Relaxed structures from a DFT study of these cases:
- bis(cyclopentadienyl)dihydridomolybdenum adsorbed on a full inhibitor layer of aniline (bound by aniline → C6H6N* + ½ H2; 2.0 per nm²) on bare W(110)
- the reaction MoCp2H2 → MoH(C5H5)2* + H* (MoCp2H2 = bis(cyclopentadienyl)dihydridomolybdenum) at a full inhibitor layer of aniline (bound by aniline → C6H6N* + ½ H2; 2.0 per nm²) on bare W(110)
- bis(cyclopentadienyl)dihydridomolybdenum adsorbed on a full inhibitor layer of aniline (bound by aniline → C6H6N* + ½ H2; 2.0 per nm²), less one molecule per cell, on bare W(110)
- the reaction MoCp2H2 → MoH(C5H5)2* + H* (MoCp2H2 = bis(cyclopentadienyl)dihydridomolybdenum) at a full inhibitor layer of aniline (bound by aniline → C6H6N* + ½ H2; 2.0 per nm²), less one molecule per cell, on bare W(110)

They can include metastable forms and reference structures, such as a clean host or a free molecule. Learned potentials proposed many of the starting structures, and made any amorphous part.

A slab (C28H30MoN3W84), relaxed in r2SCAN+rVV10 with the first 42 atoms held:
146
Lattice="12.9382 0 0 -5.9863 11.47 0 0 0 27.5" pbc="T T F"
W 3.862 0.273 6
W 11.586 0.819 6
W 6.373 1.365 6
W 1.159 1.912 6
W 8.883 2.458 6
W 3.669 3.004 6
W -1.545 3.55 6
W 6.179 4.096 6
W 0.965 4.643 6
W 8.69 5.189 6
W 3.476 5.735 6
W -1.738 6.281 6
W 5.986 6.827 6
W 0.772 7.374 6
W 8.497 7.92 6
W 3.283 8.466 6
W -1.931 9.012 6
W 5.793 9.558 6
W 0.579 10.104 6
W -4.635 10.651 6
W 3.09 11.197 6
W 0 0 8.235
W 7.724 0.546 8.235
W 2.51 1.092 8.235
W 10.235 1.639 8.235
W 5.021 2.185 8.235
W -0.193 2.731 8.235
W 7.531 3.277 8.235
W 2.317 3.823 8.235
W 10.042 4.37 8.235
W 4.828 4.916 8.235
W -0.386 5.462 8.235
W 7.338 6.008 8.235
W 2.124 6.554 8.235
W -3.09 7.101 8.235
W 4.635 7.647 8.235
W -0.579 8.193 8.235
W 7.145 8.739 8.235
W 1.931 9.285 8.235
W -3.283 9.832 8.235
W 4.441 10.378 8.235
W -0.772 10.924 8.235
W 0.941 4.631 10.438
W 8.687 5.214 10.444
W -1.714 6.275 10.443
W 8.479 7.948 10.443
W 3.854 0.262 10.498
W 11.583 0.819 10.489
W 6.383 1.343 10.452
W 1.176 1.901 10.493
W 8.86 2.449 10.463
W 3.682 3.014 10.486
W -1.568 3.54 10.468
W 6.184 4.088 10.453
W 3.474 5.724 10.463
W 5.964 6.82 10.483
W 0.772 7.386 10.454
W 3.313 8.485 10.458
W -1.95 8.998 10.491
W 5.798 9.587 10.496
W 0.578 10.11 10.476
W -4.627 10.663 10.483
W 3.096 11.19 10.527
W 7.51 3.299 12.528
W 2.133 6.559 12.541
W 5.001 2.17 12.626
W -0.426 5.443 12.619
W 7.363 5.975 12.638
W -3.108 6.998 12.595
W 4.683 7.633 12.626
W 7.158 8.727 12.591
W -0.767 10.877 12.584
W 0.036 0.012 12.738
W 2.567 1.071 12.723
W 10.186 1.646 12.715
W -0.168 2.761 12.719
W 2.251 3.911 12.683
W 10.072 4.363 12.696
W -0.547 8.136 12.711
W 1.926 9.264 12.712
W 4.952 4.916 12.809
W -3.281 9.851 12.803
W 4.457 10.398 12.814
W 7.715 0.504 12.873
H 6.696 2.021 13.634
H 3.644 9.184 14.053
N 3.788 1.875 14.382
N 10.076 3.091 14.421
N -0.582 6.759 14.402
H 1.153 8.807 14.387
C 2.597 5.423 14.519
C 3.97 6.066 14.536
C 8.624 7.099 14.489
C 3.799 3.279 14.624
C -1.866 7.328 14.618
C -4.414 8.589 14.591
C 11.128 2.179 14.665
C -3.018 6.458 14.703
C 10.675 0.794 14.792
C 0.508 1.494 14.833
C 2.528 3.971 14.788
H 7.759 6.509 14.848
H 4.005 7.135 14.798
H -0.475 10.611 14.847
C 5.706 11.219 14.816
C -0.435 2.599 14.878
H 9.231 2.868 14.938
C -1.97 8.736 14.943
C 0.126 0.123 14.965
C 5.03 3.916 15.009
H 1.805 5.966 15.045
H 7.566 8.953 14.992
C -3.252 9.359 15.018
C 7.366 0.391 15.107
H 4.257 1.327 15.105
H 1.528 1.704 15.131
C 5.09 5.314 15.072
H 0.11 7.032 15.098
H 10.014 5.48 15.164
Mo 2.321 9.915 15.178
H 5.436 10.263 15.246
H 5.868 3.307 15.327
H 9.785 0.622 15.381
H -5.162 10.911 15.425
C 0.057 11.36 15.43
H -0.232 3.467 15.496
H 1.838 3.61 15.545
H 5.93 5.822 15.525
H -1.14 9.18 15.48
H -3.363 10.229 15.653
C 7.597 1.4 16.122
H 8.52 1.936 16.295
H 2.578 7.129 16.418
H 4.831 8.571 16.363
C 5.529 0.544 16.554
C 2.672 8.16 16.711
C 3.864 8.926 16.692
H 4.582 0.347 17.042
C 6.499 1.489 16.966
C 1.633 8.983 17.22
C 3.583 10.209 17.232
H 0.605 8.693 17.379
H 4.293 11.008 17.378
C 2.203 10.238 17.552
H 6.417 2.14 17.828
H 1.662 11.082 17.944

A slab (C28H30MoN3W84), relaxed in r2SCAN+rVV10 with the first 42 atoms held:
146
Lattice="12.9382 0 0 -5.9863 11.47 0 0 0 27.5" pbc="T T F"
W 3.862 0.273 6
W 11.586 0.819 6
W 6.373 1.365 6
W 1.159 1.912 6
W 8.883 2.458 6
W 3.669 3.004 6
W -1.545 3.55 6
W 6.179 4.096 6
W 0.965 4.643 6
W 8.69 5.189 6
W 3.476 5.735 6
W -1.738 6.281 6
W 5.986 6.827 6
W 0.772 7.374 6
W 8.497 7.92 6
W 3.283 8.466 6
W -1.931 9.012 6
W 5.793 9.558 6
W 0.579 10.104 6
W -4.635 10.651 6
W 3.09 11.197 6
W 0 0 8.235
W 7.724 0.546 8.235
W 2.51 1.092 8.235
W 10.235 1.639 8.235
W 5.021 2.185 8.235
W -0.193 2.731 8.235
W 7.531 3.277 8.235
W 2.317 3.823 8.235
W 10.042 4.37 8.235
W 4.828 4.916 8.235
W -0.386 5.462 8.235
W 7.338 6.008 8.235
W 2.124 6.554 8.235
W -3.09 7.101 8.235
W 4.635 7.647 8.235
W -0.579 8.193 8.235
W 7.145 8.739 8.235
W 1.931 9.285 8.235
W -3.283 9.832 8.235
W 4.441 10.378 8.235
W -0.772 10.924 8.235
W 8.866 2.47 10.444
W 0.946 4.632 10.437
W 8.692 5.213 10.445
W -1.716 6.279 10.443
W 8.48 7.95 10.438
W 3.847 0.255 10.504
W 11.592 0.832 10.469
W 6.369 1.332 10.457
W 1.173 1.907 10.499
W 3.687 3.006 10.501
W -1.564 3.546 10.474
W 6.179 4.079 10.454
W 3.473 5.724 10.471
W 5.962 6.813 10.473
W 0.776 7.393 10.469
W 3.298 8.481 10.468
W -1.941 9.014 10.516
W 5.792 9.581 10.485
W 0.585 10.099 10.498
W -4.632 10.658 10.481
W 3.099 11.205 10.489
W 7.494 3.272 12.521
W 5.027 2.155 12.65
W -0.432 5.453 12.62
W 7.355 5.968 12.621
W 2.144 6.587 12.574
W -3.093 7.02 12.575
W 4.671 7.634 12.639
W 7.155 8.711 12.588
W 0.031 0.022 12.746
W 7.698 0.563 12.703
W 2.545 1.049 12.681
W 10.179 1.652 12.682
W -0.177 2.757 12.738
W 2.22 3.932 12.711
W 10.066 4.383 12.703
W -0.498 8.15 12.73
W 1.988 9.281 12.708
W 4.509 10.369 12.666
W -0.712 10.887 12.723
W 4.948 4.9 12.804
W -3.271 9.85 12.827
H 2.473 10.536 14.06
N 3.717 1.869 14.328
N 10 3.076 14.418
N -0.637 6.761 14.382
C 8.564 7.049 14.43
C 3.745 3.275 14.609
C 2.578 5.441 14.572
C 3.956 6.063 14.559
C -1.934 7.294 14.631
C 8.419 8.532 14.583
H -0.765 10.797 14.602
C 11.007 2.134 14.705
C -3.072 6.402 14.653
C 5.553 11.165 14.732
C 10.539 0.762 14.763
C 2.492 3.984 14.82
H 7.705 6.427 14.763
C 0.385 1.421 14.877
C -0.545 2.535 14.891
H 9.14 2.875 14.912
H 3.988 7.122 14.867
H 1.463 8.307 14.853
C -0.016 0.049 14.958
C 5.007 3.892 14.963
H 7.454 8.856 15.004
H 4.002 1.236 15.065
C 5.077 5.293 15.055
H 9.954 5.425 15.121
H 1.836 5.999 15.149
H 0.034 6.903 15.136
C -2.109 8.661 15.053
C -3.369 9.285 15.07
H 5.266 10.187 15.121
Mo 0.906 10.65 15.11
H 9.598 0.562 15.248
H 1.397 1.624 15.204
H 5.851 3.29 15.27
H -5.341 10.822 15.448
H -0.332 3.404 15.506
H 5.921 5.784 15.515
H -1.267 9.171 15.498
H 1.797 3.617 15.569
H -3.501 10.171 15.68
H 7.86 2.008 15.805
C 1.587 8.563 15.932
H 3.791 8.964 15.935
H 5.269 1.565 16.064
C 7.423 1.14 16.267
C 6.035 0.895 16.394
C 2.941 8.535 16.448
H -0.28 7.707 16.908
C 0.794 7.84 16.919
C 8.091 0.114 16.989
H 3.169 11.46 17.109
C -0.146 11.188 17.178
H -1.092 10.765 17.482
C 1.131 10.731 17.55
C 2.953 7.89 17.661
C 1.62 7.452 17.949
H 1.345 9.852 18.135
H 3.817 7.729 18.291
H 1.312 6.925 18.843

A slab (C28H30MoN3W84), relaxed in r2SCAN+rVV10 with the first 42 atoms held:
146
Lattice="12.9382 0 0 -5.9863 11.47 0 0 0 27.5" pbc="T T F"
W 3.862 0.273 6
W 11.586 0.819 6
W 6.373 1.365 6
W 1.159 1.912 6
W 8.883 2.458 6
W 3.669 3.004 6
W -1.545 3.55 6
W 6.179 4.096 6
W 0.965 4.643 6
W 8.69 5.189 6
W 3.476 5.735 6
W -1.738 6.281 6
W 5.986 6.827 6
W 0.772 7.374 6
W 8.497 7.92 6
W 3.283 8.466 6
W -1.931 9.012 6
W 5.793 9.558 6
W 0.579 10.104 6
W -4.635 10.651 6
W 3.09 11.197 6
W 0 0 8.235
W 7.724 0.546 8.235
W 2.51 1.092 8.235
W 10.235 1.639 8.235
W 5.021 2.185 8.235
W -0.193 2.731 8.235
W 7.531 3.277 8.235
W 2.317 3.823 8.235
W 10.042 4.37 8.235
W 4.828 4.916 8.235
W -0.386 5.462 8.235
W 7.338 6.008 8.235
W 2.124 6.554 8.235
W -3.09 7.101 8.235
W 4.635 7.647 8.235
W -0.579 8.193 8.235
W 7.145 8.739 8.235
W 1.931 9.285 8.235
W -3.283 9.832 8.235
W 4.441 10.378 8.235
W -0.772 10.924 8.235
W 8.864 2.475 10.44
W 0.944 4.633 10.436
W 8.69 5.21 10.445
W -1.719 6.28 10.445
W 8.479 7.951 10.441
W 3.846 0.252 10.508
W 11.593 0.834 10.463
W 6.366 1.327 10.455
W 1.175 1.907 10.502
W 3.686 3.006 10.501
W -1.564 3.545 10.471
W 6.178 4.079 10.454
W 3.476 5.725 10.471
W 5.963 6.809 10.469
W 0.775 7.393 10.469
W 3.302 8.48 10.468
W -1.938 9.016 10.525
W 5.791 9.581 10.481
W 0.589 10.09 10.493
W -4.633 10.66 10.477
W 3.097 11.205 10.488
W 7.49 3.264 12.524
W 5.029 2.161 12.64
W -0.446 5.452 12.622
W 7.349 5.972 12.611
W 2.127 6.57 12.558
W -3.096 7.015 12.582
W 7.149 8.719 12.583
W 0.031 0.027 12.741
W 7.713 0.513 12.674
W 2.552 1.045 12.697
W 10.183 1.636 12.668
W -0.182 2.76 12.737
W 2.223 3.927 12.708
W 10.068 4.381 12.696
W 4.662 7.619 12.66
W -0.484 8.162 12.748
W 1.972 9.304 12.747
W 4.503 10.387 12.678
W -0.728 10.878 12.742
W 4.946 4.907 12.82
W -3.29 9.849 12.83
H 3.778 9.004 13.743
N 3.753 1.87 14.337
N 9.959 3.061 14.385
N -0.674 6.747 14.386
C 8.529 7.047 14.425
C 3.77 3.276 14.597
C 2.576 5.425 14.565
C 3.957 6.054 14.587
C 8.373 8.531 14.576
H -0.845 10.879 14.597
C 10.965 2.121 14.696
C -3.11 6.402 14.671
C -1.972 7.287 14.651
C 10.518 0.736 14.776
H 6.434 1.303 14.845
C 2.503 3.965 14.808
H 7.67 6.423 14.755
C 5.563 11.167 14.766
C 0.366 1.454 14.872
C -0.588 2.546 14.884
H 9.087 2.883 14.873
H 4.028 7.11 14.898
C -0.012 0.079 14.958
C 5.017 3.888 14.992
C -2.16 8.668 15.023
H 7.406 8.854 14.995
Mo 0.876 10.402 14.985
H 4.156 1.309 15.082
C 5.075 5.283 15.087
H 9.905 5.418 15.125
H 1.807 5.945 15.143
H 0.017 6.893 15.11
C -3.419 9.287 15.058
H 1.375 1.673 15.199
H 5.321 10.19 15.172
H 9.573 0.514 15.261
H 2.372 7.81 15.318
H 5.837 3.279 15.35
H -1.327 9.212 15.43
H -0.391 3.417 15.501
H -5.324 10.867 15.452
H 1.825 3.589 15.569
H 5.917 5.775 15.553
H -3.54 10.173 15.668
C 6.588 1.14 15.923
C 1.99 8.615 15.911
H 3.76 9.957 16.147
H 8.609 2.101 16.257
C 2.734 9.738 16.376
H -0.07 7.915 16.514
C 0.706 8.662 16.533
C 7.597 1.939 16.59
H 4.54 0.583 16.707
C 5.469 1.125 16.843
C 1.905 10.47 17.246
C 0.656 9.816 17.341
H 2.16 11.392 17.742
C 7.129 2.331 17.824
H -0.185 10.152 17.924
C 5.807 1.816 17.985
H 7.679 2.9 18.561
H 5.185 1.939 18.861

A slab (C22H24MoN2W84), relaxed in r2SCAN+rVV10 with the first 42 atoms held:
133
Lattice="12.9382 0 0 -5.9863 11.47 0 0 0 25" pbc="T T F"
W 3.862 0.273 6
W 11.586 0.819 6
W 6.373 1.365 6
W 1.159 1.912 6
W 8.883 2.458 6
W 3.669 3.004 6
W -1.545 3.55 6
W 6.179 4.096 6
W 0.965 4.643 6
W 8.69 5.189 6
W 3.476 5.735 6
W -1.738 6.281 6
W 5.986 6.827 6
W 0.772 7.374 6
W 8.497 7.92 6
W 3.283 8.466 6
W -1.931 9.012 6
W 5.793 9.558 6
W 0.579 10.104 6
W -4.635 10.651 6
W 3.09 11.197 6
W 0 0 8.235
W 7.724 0.546 8.235
W 2.51 1.092 8.235
W 10.235 1.639 8.235
W 5.021 2.185 8.235
W -0.193 2.731 8.235
W 7.531 3.277 8.235
W 2.317 3.823 8.235
W 10.042 4.37 8.235
W 4.828 4.916 8.235
W -0.386 5.462 8.235
W 7.338 6.008 8.235
W 2.124 6.554 8.235
W -3.09 7.101 8.235
W 4.635 7.647 8.235
W -0.579 8.193 8.235
W 7.145 8.739 8.235
W 1.931 9.285 8.235
W -3.283 9.832 8.235
W 4.441 10.378 8.235
W -0.772 10.924 8.235
W 8.867 2.471 10.443
W 0.934 4.634 10.447
W 8.489 7.932 10.442
W 3.857 0.287 10.474
W 11.594 0.826 10.475
W 6.376 1.332 10.452
W 1.169 1.916 10.503
W 3.68 3.016 10.5
W -1.572 3.547 10.481
W 6.181 4.081 10.452
W 8.701 5.209 10.465
W 3.463 5.735 10.476
W -1.726 6.281 10.472
W 5.972 6.81 10.476
W 0.774 7.394 10.47
W 3.31 8.485 10.47
W -1.932 9.014 10.49
W 5.802 9.575 10.49
W 0.577 10.078 10.486
W -4.613 10.672 10.474
W 3.09 11.191 10.5
W 7.504 3.257 12.515
W 7.674 0.511 12.643
W 7.351 5.999 12.625
W 2.134 6.589 12.567
W 4.676 7.646 12.647
W 7.155 8.691 12.57
W -3.247 9.849 12.622
W 2.566 1.084 12.707
W 10.164 1.644 12.676
W 5.01 2.177 12.666
W -0.186 2.754 12.741
W 2.228 3.936 12.717
W 10.084 4.376 12.726
W -0.444 5.484 12.653
W -3.149 7.095 12.697
W 4.494 10.382 12.725
W -0.754 10.946 12.665
W -5.905 11.444 12.736
W 4.954 4.895 12.772
W -0.565 8.181 12.769
W 2.001 9.285 12.75
N 3.784 1.85 14.406
N 10.051 2.981 14.416
H 1.602 8.526 14.447
C 4.094 6.055 14.54
C -2.432 8.305 14.546
H -1.109 10.624 14.482
C 11.11 2.057 14.613
C 2.71 5.448 14.565
C -2.057 5.98 14.586
C -0.69 6.653 14.592
C 10.627 0.661 14.706
C 3.838 3.255 14.66
C 5.661 11.077 14.723
C 2.596 3.992 14.824
C -3.088 7.018 14.816
H 4.152 7.131 14.819
C 0.481 1.345 14.876
C -0.456 2.465 14.891
C 5.116 3.858 14.941
C -0.954 8.138 14.919
H -2.913 9.231 14.911
Mo 0.526 9.944 14.865
H 9.236 2.782 14.987
C 5.239 5.271 14.982
C -5.904 11.447 14.972
H 4.203 1.249 15.109
H -2.192 5.053 15.138
H 1.969 6.034 15.117
H 5.376 10.094 15.103
H 1.492 1.558 15.204
H 5.953 3.226 15.222
H 0.082 6.237 15.242
H 9.776 0.526 15.357
H 6.118 5.753 15.394
H -5.215 10.729 15.395
H 9.036 6.882 15.515
H 7.907 1.106 15.622
H -0.274 3.29 15.575
H 1.881 3.637 15.562
H -0.804 8.301 15.988
C 7.526 0.223 16.114
H 3.241 10.234 16.09
C 2.222 10.467 16.346
C 6.217 0.095 16.629
H 5.459 0.863 16.617
C 1.319 9.58 17.013
C 0.089 10.27 17.185
H 1.552 8.586 17.363
H -0.803 9.884 17.656

A slab (C22H24MoN2W84), relaxed in r2SCAN+rVV10 with the first 42 atoms held:
133
Lattice="12.9382 0 0 -5.9863 11.47 0 0 0 25" pbc="T T F"
W 3.862 0.273 6
W 11.586 0.819 6
W 6.373 1.365 6
W 1.159 1.912 6
W 8.883 2.458 6
W 3.669 3.004 6
W -1.545 3.55 6
W 6.179 4.096 6
W 0.965 4.643 6
W 8.69 5.189 6
W 3.476 5.735 6
W -1.738 6.281 6
W 5.986 6.827 6
W 0.772 7.374 6
W 8.497 7.92 6
W 3.283 8.466 6
W -1.931 9.012 6
W 5.793 9.558 6
W 0.579 10.104 6
W -4.635 10.651 6
W 3.09 11.197 6
W 0 0 8.235
W 7.724 0.546 8.235
W 2.51 1.092 8.235
W 10.235 1.639 8.235
W 5.021 2.185 8.235
W -0.193 2.731 8.235
W 7.531 3.277 8.235
W 2.317 3.823 8.235
W 10.042 4.37 8.235
W 4.828 4.916 8.235
W -0.386 5.462 8.235
W 7.338 6.008 8.235
W 2.124 6.554 8.235
W -3.09 7.101 8.235
W 4.635 7.647 8.235
W -0.579 8.193 8.235
W 7.145 8.739 8.235
W 1.931 9.285 8.235
W -3.283 9.832 8.235
W 4.441 10.378 8.235
W -0.772 10.924 8.235
W 8.861 2.474 10.439
W 0.938 4.632 10.441
W 3.316 8.471 10.441
W 3.84 0.268 10.489
W 11.584 0.831 10.474
W 6.366 1.323 10.451
W 1.16 1.915 10.501
W 3.683 3.005 10.506
W -1.577 3.546 10.467
W 6.176 4.075 10.454
W 8.697 5.207 10.458
W 3.474 5.722 10.465
W -1.733 6.299 10.507
W 5.977 6.811 10.47
W 0.777 7.391 10.459
W 8.509 7.94 10.479
W -1.918 9.005 10.531
W 5.803 9.574 10.492
W 0.57 10.07 10.48
W -4.637 10.675 10.453
W 3.097 11.196 10.473
W 7.484 3.255 12.529
W 7.71 0.543 12.59
W -0.441 5.452 12.612
W 7.341 5.999 12.579
W 2.153 6.565 12.551
W 4.668 7.635 12.637
W 7.15 8.694 12.59
W 1.961 9.254 12.63
W 0.022 0.005 12.728
W 2.526 1.104 12.683
W 10.166 1.643 12.696
W 5.016 2.144 12.666
W -0.208 2.751 12.745
W 2.214 3.938 12.724
W 10.079 4.377 12.682
W -3.318 9.875 12.705
W 4.468 10.361 12.678
W 4.929 4.872 12.795
W -3.102 7.101 12.774
W -0.765 10.904 12.758
W -0.496 8.11 12.9
H -0.154 6.624 14.017
N 3.708 1.931 14.351
N 10.009 3.1 14.433
C 0.947 10.708 14.356
C 3.997 6.102 14.549
H -3.171 10.435 14.534
C 3.74 3.337 14.616
C 2.605 5.506 14.574
H 9.101 6.115 14.571
C 1.084 9.21 14.628
C 11.008 2.132 14.696
C 5.528 11.153 14.733
H 1.787 11.383 14.66
C 10.513 0.758 14.786
C 2.488 4.05 14.835
H 4.067 7.18 14.81
C 0.38 1.373 14.901
C -0.533 2.506 14.898
H 9.152 2.897 14.94
Mo -2.416 8.825 14.887
C 12.899 0.011 14.969
C 5.012 3.924 14.976
C 5.126 5.326 15.03
C -0.347 11.149 14.959
H 4.01 1.328 15.113
H 1.847 6.091 15.106
H 5.218 10.162 15.083
H 1.397 1.57 15.223
H 1.968 8.867 15.178
H 5.828 3.284 15.296
C -3.564 6.933 15.294
H 7.556 8.243 15.273
H 9.627 0.589 15.392
H 5.68 0.674 15.395
H 6.007 5.815 15.429
C -0.168 8.841 15.383
H -5.336 10.744 15.358
H -0.311 3.362 15.529
H 1.802 3.692 15.598
C 8.515 8.002 15.717
C -0.853 10.055 15.805
H -1.657 6.159 16.144
H -0.042 8.021 16.082
C -2.473 6.863 16.213
C -3.81 8.632 16.832
H -1.073 10.248 16.851
C -2.622 7.921 17.135
H -4.184 9.495 17.362
H -1.92 8.182 17.913

A slab (C22H24MoN2W84), relaxed in r2SCAN+rVV10 with the first 42 atoms held:
133
Lattice="12.9382 0 0 -5.9863 11.47 0 0 0 25" pbc="T T F"
W 3.862 0.273 6
W 11.586 0.819 6
W 6.373 1.365 6
W 1.159 1.912 6
W 8.883 2.458 6
W 3.669 3.004 6
W -1.545 3.55 6
W 6.179 4.096 6
W 0.965 4.643 6
W 8.69 5.189 6
W 3.476 5.735 6
W -1.738 6.281 6
W 5.986 6.827 6
W 0.772 7.374 6
W 8.497 7.92 6
W 3.283 8.466 6
W -1.931 9.012 6
W 5.793 9.558 6
W 0.579 10.104 6
W -4.635 10.651 6
W 3.09 11.197 6
W 0 0 8.235
W 7.724 0.546 8.235
W 2.51 1.092 8.235
W 10.235 1.639 8.235
W 5.021 2.185 8.235
W -0.193 2.731 8.235
W 7.531 3.277 8.235
W 2.317 3.823 8.235
W 10.042 4.37 8.235
W 4.828 4.916 8.235
W -0.386 5.462 8.235
W 7.338 6.008 8.235
W 2.124 6.554 8.235
W -3.09 7.101 8.235
W 4.635 7.647 8.235
W -0.579 8.193 8.235
W 7.145 8.739 8.235
W 1.931 9.285 8.235
W -3.283 9.832 8.235
W 4.441 10.378 8.235
W -0.772 10.924 8.235
W 6.38 1.34 10.448
W 8.867 2.473 10.446
W 0.936 4.633 10.446
W 8.49 7.929 10.441
W 3.853 0.288 10.478
W 11.594 0.826 10.473
W 1.168 1.92 10.502
W 3.681 3.015 10.501
W -1.571 3.547 10.481
W 6.181 4.081 10.458
W 8.703 5.21 10.468
W 3.465 5.734 10.477
W -1.727 6.279 10.475
W 5.974 6.808 10.475
W 0.776 7.396 10.463
W 3.311 8.485 10.461
W -1.944 9.01 10.492
W 5.801 9.574 10.483
W 0.57 10.081 10.491
W -4.615 10.67 10.475
W 3.086 11.193 10.499
W 7.508 3.262 12.523
W -0.442 5.486 12.649
W 7.358 6.006 12.623
W 2.135 6.584 12.563
W 4.681 7.645 12.637
W 7.159 8.699 12.568
W -3.263 9.833 12.639
W 7.662 0.503 12.653
W 2.571 1.108 12.719
W 10.162 1.647 12.678
W 5.041 2.168 12.659
W -0.187 2.75 12.735
W 2.226 3.937 12.726
W 10.083 4.375 12.731
W -3.147 7.112 12.715
W 2.02 9.273 12.741
W 4.501 10.376 12.719
W -0.738 10.918 12.674
W -5.923 11.446 12.728
W 4.947 4.889 12.786
W -0.56 8.19 12.758
H -2.547 11.123 13.772
N 3.798 1.924 14.378
N 10.046 2.975 14.421
H 1.72 8.529 14.439
C 4.07 6.1 14.531
C 11.098 2.047 14.625
C 3.837 3.33 14.633
C 2.682 5.494 14.567
C -2.042 5.954 14.591
C -0.688 6.647 14.596
C -2.458 8.266 14.646
C 10.615 0.654 14.711
C 5.646 11.069 14.725
C 2.579 4.037 14.831
H 4.124 7.182 14.789
Mo 0.589 9.929 14.782
C 0.472 1.329 14.868
C -0.463 2.452 14.887
C -3.084 6.966 14.856
C -0.97 8.128 14.889
H 9.227 2.779 14.988
C 5.105 3.93 14.971
C 5.212 5.336 15.007
H -2.95 9.168 15.028
C -5.918 11.432 14.967
H 4.127 1.319 15.122
H -2.153 5.013 15.123
H 1.948 6.079 15.129
H 5.355 10.085 15.098
H 1.482 1.543 15.199
H 0.088 6.244 15.248
H 9.75 0.508 15.341
H 5.938 3.299 15.264
H 6.089 5.835 15.402
H -5.229 10.711 15.387
H 7.854 1.15 15.481
H 9.009 6.777 15.504
H -0.274 3.274 15.574
H 1.892 3.676 15.593
H -0.683 8.367 15.919
C 7.422 0.299 15.99
H 5.341 1.014 16.331
H 3.136 10.338 16.291
C 6.062 0.219 16.402
C 2.096 10.586 16.421
C 1.133 9.764 17.077
C -0.108 10.456 17.06
H 1.323 8.801 17.526
H -1.041 10.098 17.471
